Relaxed structures: amorphous SiO2/HfO2 with an oxide layer of 75% U and 25% Sr

Each slab has the added oxide between SiO2 below and HfO2 above. Learned potentials melted, quenched and relaxed it. DFT then relaxed only its middle, for up to 12 steps.

A slab (Hf24O116Si24Sr2U6), relaxed in r2SCAN:
172
Lattice="10.5 0 0 0 10.5 0 0 0 30" pbc="T T F"
O 6.755 5.609 5.196
O 3.919 6.022 5.186
O 9.316 6.219 5.203
O 10.026 8.776 5.202
O 8.464 3.611 5.37
O 1.366 6.71 5.369
O 8.96 0.891 5.585
Si 8.218 5.173 5.769
Si 10.4 7.28 5.77
O 2.693 2.35 5.883
O 5.055 3.831 5.937
Si 5.292 5.45 5.869
O 0.951 0.298 6.05
Si 9.948 10.167 6.053
Si 2.692 6.386 6.22
Si 8.991 2.382 6.289
O 4.995 1.237 6.577
Si 1.38 1.749 6.648
Si 4.161 2.634 6.555
O 0.071 2.704 6.562
O 3.12 7.67 7.114
O 5.401 6.365 7.236
O 5.299 9.043 7.189
O 2.547 5.173 7.313
O 8.339 5.241 7.388
O 10.437 7.407 7.401
O 8.08 2.36 7.643
O 9.418 9.768 7.551
Si 5.199 0.071 7.703
Si 4.609 7.704 7.771
O 3.86 3.095 8.077
O 1.715 1.569 8.212
O 6.625 0.3 8.411
Si 9.597 8.398 8.401
Si 3.162 4.442 8.641
O 3.906 0.121 8.682
O 8.208 7.57 8.67
Si 8.342 5.941 8.829
Si 7.353 1.652 8.934
Si 2.401 0.429 9.115
O 1.78 9.431 9.072
O 9.866 5.57 9.26
O 4.796 7.825 9.357
O 6.254 2.713 9.487
O 1.823 4.377 9.568
O 4.405 4.768 9.672
O 1.51 6.902 10.018
O 10.112 8.708 9.962
O 7.364 5.584 10.051
O 8.281 1.076 10.156
Si 0.702 5.43 10.189
Si 1.261 8.455 10.255
Si 5.198 3.522 10.421
O 2.17 1.014 10.581
Si 5.483 8.232 10.773
O 6.948 8.974 10.801
O 4.178 2.5 11.149
Si 6.66 5.638 11.515
O 4.402 9.164 11.505
O 5.997 4.185 11.648
O 0.211 5.142 11.639
O 5.585 6.839 11.571
U 8.605 10.053 11.61
O 1.778 8.966 11.702
Si 2.918 1.764 11.785
O 10.088 0.744 12.15
Si 3.159 9.434 12.48
O 1.895 2.674 12.66
O 3.236 0.536 12.817
O 7.537 5.869 12.866
O 9.363 8.777 12.922
O 7.267 0.063 13.095
O 2.325 5.992 13.149
Sr 10.023 5.857 13.65
U 0.467 1.85 13.916
O 3.238 8.756 13.923
O 10.127 3.495 14.111
O 5.145 5.412 14.186
Si 6.691 5.838 14.345
Si 6.71 0.315 14.611
U 3.255 6.532 14.591
O 9.529 0.973 14.689
O 1.321 10.425 14.741
O 6.772 1.895 14.842
O 5.26 10.096 14.804
O 6.677 7.324 14.953
O 7.67 4.852 15.173
U 10.272 9.092 15.175
O 1.198 7.518 15.266
O 9.208 7.699 15.639
O 2.756 4.793 15.709
Hf 3.365 10.352 15.715
O 3.241 1.791 15.846
O 7.526 9.999 15.794
Hf 7.566 3.115 16.147
O 4.08 7.457 16.056
Hf 6.002 8.491 16.379
Hf 3.808 3.474 16.831
O 9.35 2.94 16.898
O 10.01 10.122 16.872
O 5.779 3.7 16.986
O 4.768 9.943 17.204
O 2.304 9.82 17.45
O 7.076 1.576 17.843
Sr 1.135 6.613 17.759
O 7.357 8.537 17.825
Hf 8.213 10.443 17.933
O 3.178 5.042 18.211
O 5.145 7.593 18.412
O 4.14 2.4 18.568
O 10.211 5.025 18.687
O 0.096 8.579 18.724
Hf 10.078 2.99 18.827
O 9.612 1.002 18.913
O 1.451 2.078 18.871
Hf 3.874 9.225 18.874
Hf 0.852 10.472 18.893
Hf 6.227 3.005 19.098
O 5.663 4.96 19.239
O 8.072 3.647 19.537
O 2.821 7.505 19.496
U 4.085 5.93 19.74
Hf 6.646 8.209 19.761
O 8.088 9.639 19.879
O 2.821 0.195 19.979
O 5.317 9.705 20.13
O 8.131 6.933 20.267
U 3.081 2.128 20.408
Hf 9.276 5.204 20.476
Hf 9.686 8.448 20.482
O 2.79 3.92 20.573
O 5.253 2.795 20.814
O 10.429 3.473 20.822
O 0.353 10.093 20.823
O 0.133 6.701 20.909
O 5.375 6.915 20.902
O 4.083 1.534 22.542
O 9.334 1.54 22.54
O 4.087 5.035 22.542
O 9.337 5.041 22.541
O 4.089 8.54 22.545
O 9.341 8.533 22.543
O 1.358 1.534 22.735
O 6.608 1.536 22.739
O 1.362 5.035 22.738
O 6.612 5.036 22.736
O 1.367 8.534 22.736
O 6.614 8.533 22.738
Hf 0.244 3.285 23.023
Hf 5.494 3.286 23.026
Hf 0.246 6.786 23.026
Hf 5.498 6.785 23.027
Hf 0.247 10.283 23.023
Hf 5.495 10.284 23.027
Hf 2.83 1.533 24.125
Hf 8.079 1.535 24.124
Hf 2.83 5.032 24.126
Hf 8.082 5.035 24.126
Hf 2.833 8.534 24.128
Hf 8.084 8.534 24.126
O 4.121 3.284 24.494
O 9.371 3.288 24.492
O 4.124 6.782 24.495
O 9.375 6.785 24.498
O 4.124 10.286 24.5
O 9.373 10.287 24.491
O 1.681 3.283 24.552
O 6.931 3.287 24.553
O 1.683 6.785 24.556
O 6.934 6.784 24.555
O 1.682 10.283 24.552
O 6.933 10.284 24.553

A slab (Hf24O116Si24Sr2U6), relaxed in r2SCAN:
172
Lattice="10.5 0 0 0 10.5 0 0 0 30" pbc="T T F"
O 10.09 9.16 5.109
O 9.346 1.275 5.193
O 10.116 6.56 5.178
O 9.196 4.045 5.324
O 2.081 8.043 5.418
Si 0.441 7.893 5.69
O 7.469 5.895 5.859
Si 9.2 10.285 5.884
Si 9.087 5.543 5.969
O 4.703 9.292 6.008
O 7.614 9.796 5.981
Si 9.341 2.633 6.113
O 5.853 1.203 6.175
O 4.55 5.86 6.165
Si 3.198 8.731 6.49
Si 6.062 10.117 6.52
O 5.995 3.833 6.636
Si 6.083 5.442 6.632
O 0.166 2.857 7.015
Si 6.465 2.39 7.118
O 8.076 2.392 7.093
O 2.293 9.936 7.084
O 0.282 7.858 7.331
O 10.027 10.475 7.29
O 1.754 5.787 7.433
Si 3.392 6.002 7.366
O 9.614 5.577 7.546
O 3.493 7.612 7.643
Si 1.002 10.329 7.984
O 6.267 6.156 8.075
Si 0.398 6.431 8.142
O 6.15 9.936 8.136
O 3.85 4.76 8.336
O 1.461 1.271 8.565
O 6.029 2.026 8.635
Si 0.568 2.601 8.557
O 1.476 3.785 9.131
Si 6.292 0.552 9.303
O 0.866 9.487 9.346
Si 3.076 3.804 9.436
O 9.749 2.391 9.495
O 3.583 2.29 9.626
O 7.865 0.443 9.733
Si 6.489 6.487 9.698
O 0.615 6.71 9.676
O 6.89 7.993 10.235
O 7.775 5.598 10.331
O 5.126 0.351 10.414
O 5.03 6.242 10.406
Si 8.977 1.353 10.473
Si 3.796 1.217 10.847
O 3.211 4.456 10.886
Si 1.013 10.047 10.855
O 2.446 0.283 11.074
O 10.201 0.507 11.232
Si 0.923 7.09 11.225
Si 3.843 5.83 11.44
O 8.059 2.143 11.54
O 2.481 6.752 11.575
O 0.788 8.653 11.671
Si 8.582 5.825 11.769
O 10.177 6.263 11.898
Si 6.935 8.319 11.88
O 4.101 2.028 12.198
O 8.005 9.527 12.242
O 7.685 6.937 12.521
O 8.652 4.441 12.624
O 5.569 8.399 12.644
Si 7.964 2.982 12.92
O 4.496 5.401 12.852
O 6.451 3.212 13.452
U 4.34 3.377 13.809
O 9.016 2.212 13.9
O 2.474 3.561 13.944
U 9.086 10.33 13.898
O 0.575 10.142 14.195
Sr 5.777 6.888 14.439
Sr 0.125 4.016 14.593
O 8.976 8.518 14.666
O 7.382 0.244 14.857
O 4.423 1.787 14.994
O 7.942 5.611 15.21
O 4.351 5.139 15.493
O 0.01 6.184 15.652
O 9.675 0.491 16.17
U 8.861 6.862 16.264
O 2.324 0.864 16.424
U 0.933 9.982 16.432
O 6.97 7.732 16.653
Hf 7.623 0.823 16.806
O 6.27 2.253 16.849
O 9.989 3.31 16.914
O 2.339 8.743 16.853
Hf 4.355 1.229 16.978
Si 4.366 4.818 17.057
O 9.978 8.487 17.14
O 3.629 3.322 17.216
O 5.943 10.252 17.213
O 5.923 4.872 17.571
O 3.584 5.541 18.314
O 9.183 5.531 18.305
Hf 6.446 8.631 18.381
O 8.148 2.064 18.517
O 8.194 10.074 18.525
O 3.772 10.342 18.585
Hf 6.33 3.33 18.732
U 9.944 3.66 18.762
O 1.24 4.734 18.824
O 0.929 10.049 18.784
O 4.705 1.989 18.863
O 1.218 2.268 18.93
O 1.088 7.476 18.936
O 4.709 7.819 18.883
O 8.075 7.657 19.049
Hf 2.803 8.586 19.036
Hf 2.942 3.471 19.247
Hf 9.906 8.535 19.235
O 7.719 4.151 19.89
O 4.953 4.112 20.017
Hf 4.519 6.07 20.232
Hf 4.478 0.643 20.344
U 8.058 0.785 20.316
Hf 8.218 6.025 20.326
Hf 1.165 0.837 20.374
Hf 1.162 6.051 20.41
O 6.31 9.838 20.488
O 6.43 1.841 20.624
O 9.78 1.858 20.554
O 2.874 7.213 20.635
O 2.905 1.901 20.715
O 6.356 6.571 20.668
O 10.026 4.568 20.767
O 9.908 7.159 20.768
O 2.77 9.826 20.808
O 9.755 9.877 20.807
O 2.71 4.666 20.889
O 1.073 0.419 22.493
O 4.585 0.413 22.497
O 8.085 0.418 22.495
O 1.068 5.666 22.49
O 4.584 5.663 22.492
O 8.073 5.669 22.493
O 1.074 3.143 22.683
O 4.577 3.137 22.681
O 8.074 3.142 22.686
O 1.079 8.393 22.679
O 4.582 8.39 22.685
O 8.08 8.391 22.69
Hf 2.825 4.256 22.971
Hf 6.326 4.26 22.976
Hf 9.823 4.261 22.974
Hf 2.83 9.509 22.976
Hf 6.333 9.509 22.979
Hf 9.83 9.513 22.977
Hf 1.075 1.676 24.075
Hf 4.578 1.675 24.076
Hf 8.077 1.675 24.076
Hf 1.076 6.926 24.07
Hf 4.579 6.923 24.073
Hf 8.079 6.923 24.077
O 2.827 0.384 24.444
O 6.333 0.385 24.448
O 2.826 5.633 24.435
O 6.328 5.633 24.449
O 9.823 5.635 24.445
O 9.83 0.385 24.45
O 2.826 2.825 24.501
O 6.323 2.826 24.505
O 9.825 2.827 24.503
O 2.827 8.073 24.501
O 6.327 8.075 24.507
O 9.832 8.076 24.503

A slab (Hf24O116Si24Sr2U6), relaxed in r2SCAN:
172
Lattice="10.5 0 0 0 10.5 0 0 0 30" pbc="T T F"
O 8.869 8.301 5.187
O 10.175 5.834 5.308
O 0.759 0.532 5.445
O 6.502 7.397 5.434
O 6.655 10.052 5.437
O 0.396 3.266 5.49
O 6.299 2.237 5.574
O 8.28 4 5.589
O 0.887 8.255 5.749
Si 7.415 8.677 5.832
Si 10.03 7.358 5.875
Si 9.808 4.388 5.983
O 5.803 4.938 5.986
Si 6.811 3.659 6.18
Si 0.844 1.93 6.295
Si 6.358 0.833 6.418
Si 0.954 9.727 6.43
Si 6.037 6.415 6.63
O 2.39 1.992 6.858
O 4.859 0.7 7.134
O 2.43 9.941 7.098
O 7.738 0.859 7.317
O 4.779 7.23 7.271
O 9.678 7.114 7.438
O 10.222 1.77 7.495
O 7.6 8.695 7.474
O 10.159 9.803 7.452
Si 3.263 0.778 7.569
O 9.866 4.404 7.598
O 6.827 3.411 7.777
O 7.197 6.24 7.788
Si 9.21 0.554 7.964
Si 8.287 7.394 8.206
O 2.878 5.903 8.339
O 4.265 3.652 8.596
Si 3.914 7.117 8.614
O 1.599 3.713 8.796
Si 5.834 3.407 9.045
Si 0.072 4.213 9.015
Si 2.967 4.472 9.088
O 3.332 8.512 9.146
O 3.017 0.964 9.169
O 8.878 0.227 9.549
O 5.836 1.932 9.693
O 8.722 7.496 9.749
O 0.919 8.036 9.687
O 0.026 5.582 9.837
O 4.819 6.583 9.869
O 9.921 3.087 9.973
O 6.386 4.403 10.215
Si 10.23 7.096 10.287
Si 2.313 8.407 10.415
Si 2.7 0.843 10.745
O 3.119 4.753 10.686
O 2.191 9.844 11.138
Si 8.464 0.161 11.159
Si 3.978 6.054 11.171
Si 5.679 1.531 11.251
O 1.487 1.835 11.306
Si 10.405 2.487 11.388
O 6.857 0.436 11.462
O 4.125 1.067 11.515
O 2.948 7.302 11.476
O 9.339 1.364 11.791
Si 6.231 4.404 11.845
O 10.435 7.264 11.85
O 8.879 9.379 12.043
O 5.848 2.853 12.206
O 5.06 5.503 12.245
O 10.378 3.487 12.643
O 7.534 4.839 12.69
Hf 10.101 8.471 13.381
O 2.457 4.827 13.586
Sr 1.535 2.073 14.015
O 9.975 6.218 13.988
O 1.511 7.972 14.132
O 0.121 10.388 14.142
U 8.984 4.514 14.231
O 3.077 10.483 14.191
O 8.085 2.952 14.904
U 1.607 5.769 14.898
O 3.998 7.245 14.96
O 0.291 4.044 15.129
U 3.151 8.937 15.207
O 9.541 8.596 15.465
O 3.306 2.358 15.713
Si 10.338 10.058 15.719
O 8.11 5.822 15.802
O 6.677 0.773 16.392
O 2.926 5.218 16.386
Sr 5.451 5.523 16.412
O 1.329 9.996 16.434
O 9.444 0.661 16.475
O 0.599 6.376 16.514
O 4.5 9.983 16.61
O 5.874 3.134 16.862
U 7.875 2.025 17.046
Hf 9.091 7.182 17.034
U 4.349 1.677 17.066
O 2.686 7.957 17.139
O 9.296 3.306 17.344
O 7.829 8.657 17.651
O 5.43 7.474 17.823
Hf 2.271 6.161 18.089
O 10.383 8.433 18.105
O 2.844 0.95 18.415
U 5.904 9.205 18.403
Hf 1.921 9.452 18.454
O 5.366 1.137 18.612
O 8.286 6.051 18.697
O 3.825 5.107 18.794
O 7.779 0.444 18.902
O 0.592 5.355 18.991
O 7.616 3.054 19.203
Hf 9.294 4.231 19.209
O 0.42 0.101 19.267
O 4.134 9.433 19.295
Hf 9.178 9.465 19.43
O 1.902 7.676 19.594
O 6.987 8.428 20.06
O 9.982 2.804 20.344
Hf 4.08 1.048 20.45
O 2.654 2.654 20.507
Hf 7.402 1.552 20.602
O 5.294 2.737 20.619
Hf 4.094 4.368 20.59
Hf 7.59 6.631 20.617
O 9.484 7.869 20.644
Hf 0.93 1.538 20.655
Hf 0.623 6.573 20.682
O 5.911 5.46 21.015
O 2.374 0.082 21.11
O 5.912 0.249 21.055
O 9.117 0.277 21.09
O 9.28 5.349 21.051
O 2.305 5.359 21.16
O 0.591 1.387 22.734
O 4.095 1.382 22.733
O 7.599 1.386 22.737
O 0.595 6.638 22.746
O 4.097 6.633 22.742
O 7.602 6.635 22.741
O 0.598 4.111 22.942
O 4.095 4.106 22.931
O 7.6 4.109 22.936
O 0.599 9.358 22.934
O 4.1 9.356 22.928
O 7.603 9.358 22.931
Hf 2.348 5.224 23.229
Hf 5.847 5.224 23.223
Hf 9.349 5.227 23.23
Hf 2.349 10.473 23.213
Hf 5.851 10.473 23.217
Hf 9.35 10.477 23.22
Hf 0.597 2.635 24.324
Hf 4.095 2.635 24.319
Hf 7.597 2.638 24.323
Hf 0.6 7.891 24.329
Hf 4.101 7.889 24.323
Hf 7.602 7.889 24.324
O 2.345 1.342 24.684
O 5.846 1.342 24.69
O 9.347 1.345 24.694
O 5.844 3.784 24.746
O 2.349 6.596 24.7
O 5.852 6.593 24.694
O 9.349 6.597 24.704
O 2.352 9.038 24.747
O 5.851 9.036 24.745
O 2.349 3.784 24.756
O 9.346 3.786 24.756
O 9.351 9.04 24.751

A slab (Hf24O116Si24Sr2U6), relaxed in r2SCAN:
172
Lattice="10.5 0 0 0 10.5 0 0 0 30" pbc="T T F"
O 4.819 0.511 5.151
O 2.461 5.691 5.315
O 5.513 8.206 5.303
O 1.726 8.403 5.418
O 7.354 10.024 5.419
O 10.147 10.12 5.391
O 2.208 0.648 5.479
O 3.628 3.132 5.505
O 5.112 5.533 5.492
O 7.657 6.452 5.456
O 10.402 6.494 5.685
Si 5.764 9.775 5.746
Si 3.611 1.467 5.828
Si 3.704 4.766 5.918
Si 6.106 6.777 5.895
Si 1.202 9.896 5.898
Si 1.471 6.856 5.952
Si 8.765 9.824 6.236
Si 8.962 6.721 6.427
O 8.879 8.307 6.832
O 8.666 0.412 7.425
O 3.866 1.414 7.428
O 5.441 9.821 7.353
O 3.632 4.993 7.538
O 6.324 6.992 7.5
O 1.096 9.805 7.502
O 8.414 3.063 7.573
O 1.766 6.825 7.561
O 8.94 5.704 7.706
Si 5.03 0.634 8.245
Si 7.987 1.631 8.222
O 6.371 1.542 8.295
Si 3.048 6.274 8.383
Si 8.961 4.293 8.503
O 4.09 7.516 8.581
O 0.649 1.388 8.928
O 0.04 3.918 8.864
Si 5.677 7.407 8.895
Si 0.73 10.281 9.009
O 9.825 9.593 9.504
O 6.242 8.752 9.588
O 4.372 0.273 9.662
O 8.433 1.606 9.792
Si 0.764 2.773 9.751
O 7.972 4.399 9.751
O 2.902 5.636 9.891
O 6.045 6.206 9.907
O 2.329 3.07 10.032
O 1.749 9.935 10.251
O 5.024 2.561 10.643
Si 7.19 5.404 10.776
Si 4.793 0.995 11.053
O 10.414 2.71 11.145
Si 9.443 9.434 11.079
U 3.742 4.108 11.186
Si 6.457 9.096 11.155
Si 9.015 1.856 11.294
O 8.014 8.818 11.439
O 6.123 0.152 11.499
O 6.152 4.572 11.719
O 8.277 6.117 11.664
O 0.152 8.468 11.666
Si 1.637 9.25 11.728
O 9.495 0.378 11.819
O 2.836 8.178 11.839
O 5.493 8.144 12.034
O 3.708 1.039 12.222
O 8.043 2.577 12.331
O 3.942 5.918 12.448
O 2.413 3.666 12.548
Si 4.109 7.551 12.613
Sr 10.361 6.087 12.682
O 1.56 10.117 13.079
O 4.681 3.478 13.436
Hf 6.85 3.732 13.449
Hf 3.162 1.982 13.939
O 4.109 7.584 14.204
O 8.482 4.815 14.3
O 1.843 5.856 14.425
Hf 3.826 5.301 14.51
O 0.033 7.891 14.492
O 6.039 5.427 14.675
Hf 0.779 9.761 14.947
O 6.718 2.481 14.988
O 4.466 0.994 15.075
O 1.657 1.237 15.212
O 2.952 3.564 15.317
Si 5.903 1.349 15.756
U 7.724 5.895 15.815
Hf 1.014 6.83 15.87
O 6.644 10.415 15.85
O 9.668 10.125 16.007
O 10.445 3.341 16.127
O 1.917 8.637 16.129
Sr 4.556 8.787 16.162
O 3.921 6.195 16.405
O 7.215 7.807 16.41
O 9.58 6.268 16.468
U 1.504 2.838 16.806
Hf 8.089 9.617 17.02
O 5.632 1.808 17.343
O 6.643 4.983 17.289
O 1.72 5.141 17.258
O 2.961 2.156 17.666
Si 3.186 5.68 17.75
O 7.993 0.909 18.127
O 6.255 9.509 18.457
O 4.069 4.56 18.558
O 2.931 6.927 18.747
O 8.969 9.155 18.87
U 6.373 1.194 19.143
O 7.601 3.165 19.187
Hf 6.265 4.729 19.218
O 7.667 6.42 19.212
O 1.468 3.053 19.425
O 4.332 0.798 19.648
O 1.272 9.958 19.718
Hf 6.386 7.999 19.761
U 3.194 2.966 20.081
O 5.343 6.256 20.178
O 5.16 3.134 20.258
O 9.874 1.227 20.529
O 9.973 4.649 20.48
O 4.615 8.605 20.508
U 9.941 9.767 20.558
Hf 8.853 3.065 20.729
Hf 3.437 6.694 20.679
Hf 3.103 9.981 20.685
Hf 8.922 6.276 20.76
O 10.233 7.875 20.819
O 7.264 1.24 21.013
O 2.637 4.833 21.07
O 7.5 4.717 21.217
O 7.617 8.236 21.222
O 2.375 1.307 21.251
O 2.253 8.199 21.282
O 3.492 2.986 22.824
O 8.745 2.987 22.842
O 3.488 6.485 22.823
O 8.74 6.49 22.841
O 3.494 9.999 22.825
O 8.749 9.996 22.842
O 0.963 2.986 23.028
O 6.219 2.989 23.034
O 0.96 6.485 23.024
O 6.214 6.49 23.028
O 0.966 9.988 23.029
O 6.22 9.991 23.033
Hf 2.08 1.238 23.31
Hf 7.334 1.24 23.327
Hf 2.076 4.737 23.307
Hf 7.33 4.739 23.324
Hf 2.075 8.237 23.306
Hf 7.329 8.24 23.325
Hf 4.739 2.988 24.415
Hf 9.997 2.984 24.424
Hf 4.738 6.488 24.412
Hf 9.994 6.485 24.424
Hf 4.742 9.991 24.413
Hf 9.999 9.987 24.425
O 0.646 1.236 24.845
O 3.449 1.243 24.785
O 5.889 1.238 24.847
O 8.703 1.239 24.803
O 0.642 4.735 24.842
O 3.445 4.74 24.781
O 5.885 4.741 24.842
O 8.699 4.738 24.798
O 0.642 8.233 24.84
O 3.446 8.241 24.775
O 5.884 8.239 24.843
O 8.7 8.239 24.798

A slab (Hf24O116Si24Sr2U6), relaxed in r2SCAN:
172
Lattice="10.5 0 0 0 10.5 0 0 0 30" pbc="T T F"
O 3.032 5.545 5.141
O 3.666 2.724 5.217
O 1.016 7.548 5.175
O 8.821 7.913 5.442
O 10.329 9.98 5.366
O 4.324 0.111 5.602
O 6.169 8.656 5.566
O 1.853 0.997 5.748
O 6.963 6.157 5.806
Si 2.386 6.914 5.822
O 3.54 8.05 5.803
Si 10.304 8.427 5.844
O 9.912 2.078 5.862
Si 3.625 4.202 5.907
Si 3.38 1.358 6.069
Si 7.364 7.682 6.109
Si 4.714 9.126 6.147
Si 0.332 0.782 6.184
O 7.902 3.769 6.294
O 5.187 4.408 6.274
O 10.488 4.592 6.586
Si 9.413 3.357 6.729
Si 6.7 4.818 6.651
O 2.556 3.998 7.13
O 1.871 6.428 7.306
Si 1.29 4.928 7.542
O 10.494 8.426 7.474
O 3.558 1.579 7.676
O 7.48 7.823 7.709
O 4.841 9.188 7.748
O 0.295 0.471 7.788
O 9.469 2.91 8.29
O 6.757 5.049 8.263
Si 10.331 9.633 8.563
O 4.723 3.605 8.89
O 8.774 9.718 8.972
Si 4.128 2.134 9.065
O 0.964 4.507 9.087
Si 7.671 8.536 9.149
Si 5.008 9.84 9.238
O 5.188 0.953 9.424
Si 5.777 4.713 9.53
Si 10.165 3.564 9.561
O 6.372 9.217 9.771
O 0.68 9.322 9.895
O 4.959 5.951 10.042
O 2.957 2.285 10.175
O 9.231 4.689 10.216
O 3.755 9.404 10.158
O 8.116 7.503 10.293
O 10.331 2.287 10.555
O 6.736 4.037 10.714
Sr 2.855 6.277 10.724
Si 8.142 4.427 11.403
Si 0.613 8.737 11.409
O 10.348 7.286 11.463
Si 2.756 2.118 11.772
Si 8.716 7.202 11.757
O 2.153 8.447 11.818
Si 3.376 9.588 11.764
O 2.617 0.526 12.018
Si 10.296 2.539 12.186
O 1.401 3.084 12.19
O 8.094 5.805 12.236
O 8.911 3.374 12.375
O 10.366 9.699 12.457
O 3.791 2.885 12.71
O 4.531 9.211 12.731
O 8.39 8.213 13.014
O 3.198 5.656 13.063
O 10.334 1.534 13.411
Si 9.676 8.968 13.766
O 6.46 2.229 13.944
U 2.574 4.208 14.035
O 0.71 5.13 14.241
O 0.238 7.919 14.33
Sr 5.717 8.954 14.656
O 1.861 2.745 14.934
O 9.119 9.954 14.9
O 4.338 0.761 15.327
O 8.896 2.659 15.513
U 10.441 1.447 15.564
O 1.451 0.249 15.703
U 6.04 2.088 15.676
Hf 0.663 6.538 15.7
O 4.498 3.796 15.818
O 8.14 5.529 15.831
O 6.907 0.224 16.063
O 2.4 5.298 16.071
O 3.633 8.944 16.444
O 9.394 7.714 16.661
O 6.951 7.968 16.657
Si 8 6.757 16.859
U 3.28 0.278 17.003
Hf 8.344 9.652 17.005
Hf 9.005 4.121 17.103
O 9.796 0.453 17.208
O 1.528 7.624 17.204
O 0.165 2.902 17.315
O 7.108 3.229 17.317
O 10.454 5.58 17.372
O 2.73 2.166 17.456
U 3.426 4.227 17.509
O 5.226 1.696 17.553
O 3.981 6.092 17.883
O 8.152 6.016 18.33
Hf 3.283 7.961 18.429
Hf 10.471 7.345 18.551
O 4.606 9.682 18.569
O 2.064 9.87 18.581
O 9.053 8.846 18.848
O 7.63 0.632 18.925
O 1.868 4.381 18.915
O 5.162 4.1 19.027
O 8.861 3.557 19.111
U 6.551 2.432 19.178
Hf 0.44 2.717 19.356
O 1.848 7.225 19.663
O 4.626 7.459 19.997
O 10.143 1.046 20.116
O 2.061 1.813 20.081
O 5.443 1.304 20.279
O 10.143 6.344 20.27
Hf 8.527 5.179 20.434
Hf 5.162 9.712 20.44
Hf 8.79 10.073 20.421
Hf 5.196 5.619 20.519
Hf 1.573 10.493 20.52
Hf 1.598 5.471 20.635
O 7.001 6.297 20.791
O 6.961 3.684 20.944
O 0.112 3.968 20.983
O 3.423 4.713 21.05
O 0.009 9.184 21.04
O 7.01 9.263 21.032
O 3.298 9.479 21.056
O 1.679 5.212 22.672
O 5.189 5.212 22.668
O 8.685 5.211 22.672
O 1.683 10.465 22.672
O 5.19 10.467 22.667
O 8.693 10.461 22.676
O 1.683 2.688 22.861
O 5.186 2.69 22.861
O 8.684 2.683 22.861
O 1.687 7.94 22.864
O 5.191 7.942 22.852
O 8.693 7.937 22.863
Hf 3.434 3.808 23.154
Hf 6.937 3.808 23.155
Hf 10.433 3.807 23.154
Hf 3.44 9.059 23.15
Hf 6.944 9.059 23.15
Hf 10.44 9.06 23.161
Hf 5.187 6.477 24.245
Hf 1.686 1.223 24.253
Hf 5.188 1.224 24.25
Hf 8.686 1.223 24.257
Hf 1.684 6.474 24.253
Hf 8.686 6.472 24.254
O 3.435 5.187 24.618
O 6.938 5.186 24.624
O 10.434 5.183 24.624
O 3.442 10.435 24.618
O 6.938 10.436 24.62
O 10.441 10.434 24.633
O 3.435 2.376 24.681
O 6.935 2.377 24.685
O 10.434 2.375 24.681
O 3.441 7.626 24.675
O 6.935 7.627 24.676
O 10.437 7.624 24.689
